Relaxed structures: R-3m RbLaO2(10-14) on Pnma BaCl2(001)

5 cells of RbLaO2(10-14) on 4 of BaCl2(001), with [20-2-1] along [100]; the film is strained by +1.2% and +0.5% in the plane and −0.4% along its normal. The learned potential PET-MAD placed the film on the substrate, for up to three pairs of terminations. DFT then relaxed up to 6 Å on each side of the interface, with the rest of the substrate held and the rest of the film rigid, and the same atoms of each slab alone.

The interface (32 Ba, 64 Cl, 35 La, 70 O and 35 Rb atoms), relaxed in r2SCAN+rVV10:
236
Lattice="0 7.8231 0 -18.8305 0 0 0 0 50.4" pbc="T T F"
Cl -15.304 7.705 7.061
Cl -10.596 7.705 7.061
Cl -5.888 7.705 7.061
Cl -1.181 7.705 7.061
Ba -17.659 5.918 7.741
Ba -12.951 5.918 7.741
Ba -8.244 5.918 7.741
Ba -3.536 5.918 7.741
Cl -17.66 2.825 7.802
Cl -12.953 2.825 7.802
Cl -8.245 2.825 7.802
Cl -3.538 2.825 7.802
Cl -15.303 4.966 9.37
Cl -10.595 4.966 9.37
Cl -5.888 4.966 9.37
Cl -1.18 4.966 9.37
Ba -15.313 1.917 9.654
Ba -10.605 1.917 9.654
Ba -5.898 1.917 9.654
Ba -1.19 1.917 9.654
Cl -17.659 7.586 10.316
Cl -12.951 7.586 10.316
Cl -8.244 7.586 10.316
Cl -3.536 7.586 10.316
Cl -17.652 3.673 11.751
Cl -12.944 3.673 11.751
Cl -8.236 3.673 11.751
Cl -3.529 3.673 11.751
Ba -15.3 5.859 12.263
Ba -10.592 5.859 12.263
Ba -5.885 5.859 12.263
Ba -1.177 5.859 12.263
Cl -15.3 1.125 12.731
Cl -10.592 1.125 12.731
Cl -5.885 1.125 12.731
Cl -1.177 1.125 12.731
Cl -17.654 6.699 14.034
Cl -12.946 6.699 14.034
Cl -8.238 6.699 14.034
Cl -3.531 6.699 14.034
Ba -17.654 1.964 14.502
Ba -12.946 1.964 14.502
Ba -8.238 1.964 14.502
Ba -3.531 1.964 14.502
Cl -15.3 4.143 14.997
Cl -10.592 4.143 14.997
Cl -5.885 4.143 14.997
Cl -1.177 4.143 14.997
Cl -15.3 0.231 16.479
Cl -10.592 0.231 16.479
Cl -5.885 0.231 16.479
Cl -1.177 0.231 16.479
Ba -17.654 5.876 16.974
Ba -12.946 5.876 16.974
Ba -8.238 5.876 16.974
Ba -3.531 5.876 16.974
Cl -17.654 2.787 17.442
Cl -12.946 2.787 17.442
Cl -8.238 2.787 17.442
Cl -3.531 2.787 17.442
Cl -15.3 5.036 18.745
Cl -10.592 5.036 18.745
Cl -5.885 5.036 18.745
Cl -1.177 5.036 18.745
Ba -15.3 1.947 19.213
Ba -10.592 1.947 19.213
Ba -5.885 1.947 19.213
Ba -1.177 1.947 19.213
Cl -17.651 7.574 19.716
Cl -12.947 7.574 19.716
Cl -8.249 7.588 19.742
Cl -3.518 7.588 19.742
Cl -17.629 3.697 21.092
Cl -12.964 3.697 21.091
Cl -8.263 3.692 21.194
Cl -3.499 3.691 21.196
Ba -15.296 5.867 21.641
Ba -10.625 5.859 21.686
Ba -1.137 5.859 21.687
Ba -5.88 5.822 21.822
Cl -10.65 1.049 22.138
Cl -1.111 1.049 22.14
Cl -15.296 1.056 22.092
Cl -5.88 1.035 22.235
Cl -8.328 6.65 23.75
Cl -17.561 6.706 23.662
Cl -13.029 6.705 23.661
Ba -17.562 1.976 23.842
Ba -13.027 1.976 23.841
Cl -3.434 6.65 23.751
Ba -8.415 1.937 23.923
Ba -3.344 1.936 23.926
Cl -15.294 4.043 24.162
Cl -10.754 4.043 24.186
Cl -1.006 4.043 24.186
Cl -5.88 3.865 24.346
Rb -15.294 6.848 26.225
O -9.435 1.846 26.419
O -2.304 1.845 26.421
O -17.242 1.861 26.387
O -13.331 1.861 26.385
Rb -11.302 6.917 26.36
Rb -0.45 6.927 26.365
Rb -7.658 7.141 26.877
Rb -4.085 7.143 26.882
La -15.284 3.245 27.042
O -5.867 1.8 27.068
La -11.429 3.272 27.061
La -0.309 3.276 27.06
La -7.668 3.338 27.157
La -4.067 3.34 27.159
O -17.204 4.768 27.331
O -13.364 4.767 27.33
O -9.618 4.835 27.405
O -2.12 4.838 27.407
O -5.869 4.928 27.465
O -15.284 3.379 29.38
O -11.498 3.371 29.397
O -0.24 3.372 29.397
O -7.762 3.435 29.477
O -3.975 3.435 29.477
Rb -17.171 1.01 29.552
Rb -13.396 1.011 29.557
Rb -9.625 1.058 29.645
Rb -2.111 1.059 29.645
La -17.167 5.051 29.68
La -13.401 5.051 29.679
La -9.647 5.064 29.738
La -2.09 5.064 29.739
Rb -5.868 1.128 29.763
La -5.869 5.087 29.785
O -15.284 6.582 29.947
O -11.529 6.613 29.964
O -7.765 6.636 29.978
O -3.972 6.637 29.978
O -0.208 6.613 29.964
O -17.167 5.247 32.171
O -13.401 5.247 32.171
O -9.635 5.247 32.171
O -5.868 5.247 32.171
O -2.102 5.247 32.171
Rb -15.284 2.919 32.407
Rb -11.518 2.919 32.407
Rb -7.752 2.919 32.407
Rb -3.986 2.919 32.407
Rb -0.219 2.919 32.407
La -15.284 6.831 32.406
La -11.517 6.831 32.406
La -7.751 6.831 32.406
La -3.985 6.831 32.406
La -0.219 6.831 32.406
O -17.167 0.592 32.642
O -13.401 0.592 32.642
O -9.634 0.592 32.642
O -5.868 0.592 32.642
O -2.102 0.592 32.642
O -15.284 7.036 34.847
O -11.518 7.036 34.847
O -7.752 7.036 34.847
O -3.986 7.036 34.847
O -0.219 7.036 34.847
La -17.167 0.796 35.083
La -13.401 0.796 35.083
La -9.634 0.796 35.083
La -5.868 0.796 35.083
La -2.102 0.796 35.083
Rb -17.167 4.708 35.083
Rb -13.401 4.708 35.083
Rb -9.635 4.708 35.083
Rb -5.869 4.708 35.083
Rb -2.103 4.708 35.083
O -15.284 2.38 35.318
O -11.518 2.38 35.318
O -7.752 2.38 35.318
O -3.985 2.38 35.318
O -0.219 2.38 35.318
O -17.167 1.002 37.523
O -13.401 1.002 37.523
O -9.635 1.002 37.523
O -5.868 1.002 37.523
O -2.102 1.002 37.523
La -15.284 2.585 37.759
La -11.517 2.585 37.759
La -7.751 2.585 37.759
La -3.985 2.585 37.759
La -0.219 2.585 37.759
Rb -15.284 6.497 37.759
Rb -11.518 6.497 37.759
Rb -7.752 6.497 37.759
Rb -3.986 6.497 37.759
Rb -0.219 6.497 37.759
O -17.167 4.169 37.994
O -13.401 4.169 37.994
O -9.634 4.169 37.994
O -5.868 4.169 37.994
O -2.102 4.169 37.994
O -15.284 2.755 40.203
O -11.518 2.755 40.203
O -7.752 2.755 40.203
O -3.986 2.755 40.203
O -0.219 2.755 40.203
Rb -17.164 0.479 40.401
Rb -13.398 0.479 40.401
Rb -9.632 0.479 40.401
Rb -5.866 0.479 40.401
Rb -2.099 0.479 40.401
La -17.17 4.309 40.471
La -13.403 4.309 40.471
La -9.637 4.309 40.471
La -5.871 4.309 40.471
La -2.105 4.309 40.471
O -15.281 5.93 40.69
O -11.515 5.93 40.69
O -7.749 5.93 40.69
O -3.983 5.93 40.69
O -0.216 5.93 40.69
O -17.168 4.546 42.828
O -13.402 4.546 42.828
O -9.636 4.546 42.828
O -5.869 4.546 42.828
O -2.103 4.546 42.828
La -15.285 6.216 43.002
La -11.518 6.216 43.002
La -7.752 6.216 43.002
La -3.986 6.216 43.002
La -0.22 6.216 43.002
O -17.169 7.654 43.115
O -13.402 7.654 43.115
O -9.636 7.654 43.115
O -5.87 7.654 43.115
O -2.104 7.654 43.115
Rb -15.28 2.24 43.306
Rb -11.514 2.24 43.306
Rb -7.748 2.24 43.306
Rb -3.982 2.24 43.306
Rb -0.216 2.24 43.306

The strained slab of R-3m RbLaO2(10-14) alone (35 La, 70 O and 35 Rb atoms), relaxed in r2SCAN+rVV10:
140
Lattice="0 7.8231 0 -18.8305 0 0 0 0 30.24" pbc="T T F"
Rb -15.278 7.136 6.949
Rb -11.512 7.135 6.947
Rb -7.746 7.135 6.949
Rb -3.98 7.136 6.948
Rb -0.213 7.136 6.949
O -17.165 1.718 7.083
O -13.398 1.719 7.082
O -9.633 1.718 7.082
O -5.866 1.718 7.082
O -2.1 1.719 7.082
La -15.282 3.164 7.202
La -11.515 3.164 7.201
La -7.749 3.164 7.202
La -3.983 3.164 7.202
La -0.217 3.164 7.202
O -17.165 4.809 7.362
O -13.398 4.809 7.362
O -9.632 4.809 7.362
O -5.866 4.809 7.362
O -2.1 4.809 7.362
O -15.281 3.429 9.506
O -11.515 3.429 9.506
O -7.749 3.429 9.506
O -3.983 3.429 9.506
O -0.217 3.429 9.506
La -17.164 5.057 9.743
La -13.398 5.057 9.743
La -9.632 5.057 9.743
La -5.866 5.057 9.743
La -2.099 5.057 9.743
Rb -17.163 1.093 9.809
Rb -13.397 1.092 9.807
Rb -9.631 1.093 9.808
Rb -5.864 1.093 9.809
Rb -2.099 1.093 9.808
O -15.28 6.606 9.986
O -11.514 6.606 9.986
O -7.748 6.606 9.986
O -3.982 6.606 9.986
O -0.216 6.606 9.986
O -17.163 5.211 12.211
O -13.397 5.211 12.211
O -9.631 5.211 12.211
O -5.865 5.211 12.211
O -2.099 5.211 12.211
Rb -15.281 2.884 12.447
Rb -11.514 2.884 12.447
Rb -7.748 2.884 12.447
Rb -3.982 2.884 12.447
Rb -0.216 2.884 12.447
La -15.28 6.795 12.447
La -11.514 6.795 12.447
La -7.748 6.795 12.447
La -3.982 6.795 12.447
La -0.216 6.795 12.447
O -17.163 0.556 12.682
O -13.397 0.556 12.682
O -9.631 0.556 12.682
O -5.865 0.556 12.682
O -2.099 0.556 12.682
O -15.28 7 14.887
O -11.514 7 14.887
O -7.748 7 14.887
O -3.982 7 14.887
O -0.216 7 14.887
La -17.163 0.761 15.123
La -13.397 0.761 15.123
La -9.631 0.761 15.123
La -5.865 0.761 15.123
La -2.099 0.761 15.123
Rb -17.164 4.673 15.123
Rb -13.398 4.673 15.123
Rb -9.632 4.673 15.123
Rb -5.865 4.673 15.123
Rb -2.099 4.673 15.123
O -15.28 2.345 15.358
O -11.514 2.345 15.358
O -7.748 2.345 15.358
O -3.982 2.345 15.358
O -0.216 2.345 15.358
O -17.163 0.966 17.563
O -13.397 0.966 17.563
O -9.631 0.966 17.563
O -5.865 0.966 17.563
O -2.099 0.966 17.563
La -15.28 2.55 17.799
La -11.514 2.55 17.799
La -7.748 2.55 17.799
La -3.982 2.55 17.799
La -0.216 2.55 17.799
Rb -15.281 6.461 17.799
Rb -11.514 6.461 17.799
Rb -7.748 6.461 17.799
Rb -3.982 6.461 17.799
Rb -0.216 6.461 17.799
O -17.163 4.134 18.034
O -13.397 4.134 18.034
O -9.631 4.134 18.034
O -5.865 4.134 18.034
O -2.099 4.134 18.034
O -15.28 2.719 20.243
O -11.514 2.719 20.243
O -7.748 2.719 20.243
O -3.982 2.719 20.243
O -0.216 2.719 20.243
Rb -17.161 0.443 20.441
Rb -13.395 0.443 20.441
Rb -9.628 0.443 20.441
Rb -5.862 0.443 20.441
Rb -2.096 0.443 20.441
La -17.166 4.274 20.512
La -13.4 4.274 20.512
La -9.634 4.274 20.512
La -5.868 4.274 20.512
La -2.102 4.274 20.512
O -15.278 5.894 20.73
O -11.511 5.894 20.73
O -7.745 5.894 20.73
O -3.979 5.894 20.73
O -0.213 5.894 20.73
O -17.164 4.51 22.869
O -13.398 4.51 22.869
O -9.632 4.51 22.869
O -5.866 4.51 22.869
O -2.1 4.51 22.869
La -15.281 6.18 23.043
La -11.515 6.18 23.043
La -7.749 6.18 23.043
La -3.983 6.18 23.043
La -0.217 6.18 23.043
O -17.165 7.618 23.155
O -13.399 7.618 23.155
O -9.633 7.618 23.155
O -5.867 7.618 23.155
O -2.101 7.618 23.155
Rb -15.277 2.205 23.347
Rb -11.511 2.205 23.347
Rb -7.745 2.205 23.347
Rb -3.979 2.205 23.347
Rb -0.213 2.205 23.347
